Relaxed surfaces of HgPAs (Pna21)

Miller indices refer to the conventional cell with roughly a = 10.2 Å, b = 5.6 Å, c = 5.3 Å. A slab's termination, or an adsorbate's site, needn't be the most stable one. Unless it was free, the lattice is the bulk crystal's, which may come from another functional.

A (110) slab (12 As, 12 Hg and 12 P atoms), relaxed in r2SCAN:
36
Lattice="5.3112 0 0 0 11.5172 0 0 0 28.6454" pbc="T T F"
As 3.201 9.561 8.038
As 0.204 3.986 8.083
Hg 1.312 1.722 8.209
P 2.153 5.291 8.33
Hg 1.354 7.606 8.687
P 2.24 11.247 9.228
P 4.741 8.899 9.693
P 4.669 3.548 10.229
Hg 4.052 1.11 10.464
As 3 5.164 10.479
As 0.512 10.655 10.708
Hg 3.892 7.637 11.688
Hg 1.191 3.869 11.95
As 3.08 0.746 13.104
As 0.44 6.391 13.168
P 2.074 8.045 13.426
Hg 1.179 10.366 13.511
P 2.044 2.618 13.952
P 4.7 0.166 14.693
Hg 3.834 3.935 15.135
P 4.73 6.256 15.22
As 0.425 2.037 15.541
As 3.096 7.91 15.478
Hg 3.846 10.432 16.695
Hg 1.236 6.664 16.957
As 3.168 3.646 17.937
Hg 1.397 1.674 18.182
As 0.344 9.137 18.166
P 2.013 10.753 18.416
P 2.086 5.402 18.952
P 4.896 3.054 19.417
Hg 4.01 6.695 19.958
P 4.808 9.01 20.315
Hg 3.968 1.062 20.437
As 0.546 4.74 20.608
As 2.86 10.315 20.562

A (111) slab (12 As, 12 Hg and 12 P atoms), relaxed in r2SCAN with the first 12 atoms held:
36
Lattice="7.7634 0 0 3.6335 10.7513 0 0 0 23.4458" pbc="T T F"
Hg 7.883 8.261 10.684
As 6.144 6.224 10.889
As 2.312 6.38 10.999
Hg 4.001 9.704 11.241
P 5.847 2.073 11.375
Hg 3.373 2.484 11.723
P 4.267 7.285 11.8
Hg 7.254 3.927 12.28
P 1.965 4.465 12.299
As 2.56 0.133 12.739
P 8.149 9.676 12.724
As 6.393 0.323 12.762
As 9.688 7.51 6.999
As 6.111 7.53 7.182
P 1.86 3.358 7.483
Hg 3.936 8.952 7.777
Hg 7.457 4.226 8.217
P 7.994 8.44 8.174
Hg 4.109 0.144 8.437
Hg 2.967 5.362 8.575
P 5.599 5.794 8.666
P 0.378 0.349 9.114
As 6.27 1.665 9.094
As 2.222 1.809 9.14
Hg 4.352 6.541 14.338
As 2.454 4.727 14.552
As 6.619 5.001 14.653
Hg 8.257 8.218 14.792
P 2.502 0.712 15.005
Hg 8.086 1.796 15.548
Hg 4.444 2.129 15.484
P 8.515 5.903 15.619
As 10.468 9.927 15.649
P 4.385 8.617 15.825
P 6.363 3.372 16.284
As 6.405 9.614 16.33

A (100) slab (8 As, 8 Hg and 8 P atoms), relaxed in r2SCAN:
24
Lattice="5.3112 0 0 0 5.6623 0 0 0 32.6521" pbc="T T F"
P 1.966 5.429 7.339
Hg 3.686 3.636 7.684
As 3.045 1.276 8.696
As 0.597 4.327 8.914
P 4.766 0.327 10.011
Hg 1.254 2.005 10.572
Hg 3.954 4.834 12.065
P 2.123 3.163 12.598
As 3.152 1.443 13.723
As 0.491 4.214 13.913
P 4.773 2.497 15.044
Hg 1.288 0.817 15.552
Hg 3.944 3.648 17.1
P 2.117 5.328 17.608
As 3.147 1.383 18.739
As 0.496 4.275 18.929
P 4.778 0.332 20.054
Hg 1.299 2.003 20.588
Hg 3.909 4.836 22.08
P 2.111 3.158 22.641
As 3.253 1.495 23.739
As 0.39 4.107 23.956
Hg 1.03 0.805 24.968
P 4.622 2.598 25.313

A (011) slab (12 As, 12 Hg and 12 P atoms), relaxed in r2SCAN with the first 12 atoms held:
36
Lattice="7.7634 0 0 0 10.0291 0 0 0 24.9387" pbc="T T F"
Hg 4.25 6.749 10.944
Hg 0.368 8.295 10.944
As 6.393 0.093 11.869
As 2.511 4.922 11.869
As 6.442 5.107 11.916
As 2.56 9.936 11.916
P 0.634 6.24 12.337
P 4.515 8.804 12.337
P 2.213 1.225 13.819
P 6.095 3.789 13.819
Hg 7.503 1.734 13.995
Hg 3.621 3.28 13.995
As 2.225 0.205 7.734
As 6.107 4.809 7.734
As 6.43 0.123 7.926
As 2.548 4.892 7.926
Hg 0.31 6.48 7.978
Hg 4.192 8.564 7.978
P 4.422 6.103 8.535
P 0.54 8.941 8.535
P 5.868 1.227 9.903
Hg 3.307 1.602 9.916
Hg 7.188 3.412 9.916
P 1.986 3.787 9.903
Hg 0.699 6.891 14.793
Hg 4.581 8.153 14.793
As 2.713 0.002 15.731
As 6.594 5.013 15.731
As 2.836 5.128 15.733
As 6.718 9.915 15.733
P 4.761 6.243 16.396
P 0.879 8.8 16.396
Hg 4.489 2.414 17.452
Hg 0.607 2.601 17.452
P 6.493 1.05 17.712
P 2.611 3.965 17.712
